Relaxed crystal structures

CsVMoCl6 (P3m1), relaxed in r2SCAN+U+rVV10:
{"group": "P3m1", "cell": {"a": 7.12, "c": 6.307}, "sites": [["Cs", "1a", 0, 0, 0], ["V", "1b", "1/3", "2/3", 0.2514], ["Mo", "1b", "1/3", "2/3", 0.7479], ["Cl", "3d", 0.1765, 0.8235, 0.5033], ["Cl", "3d", 0.4892, 0.5108, 0.997]]}
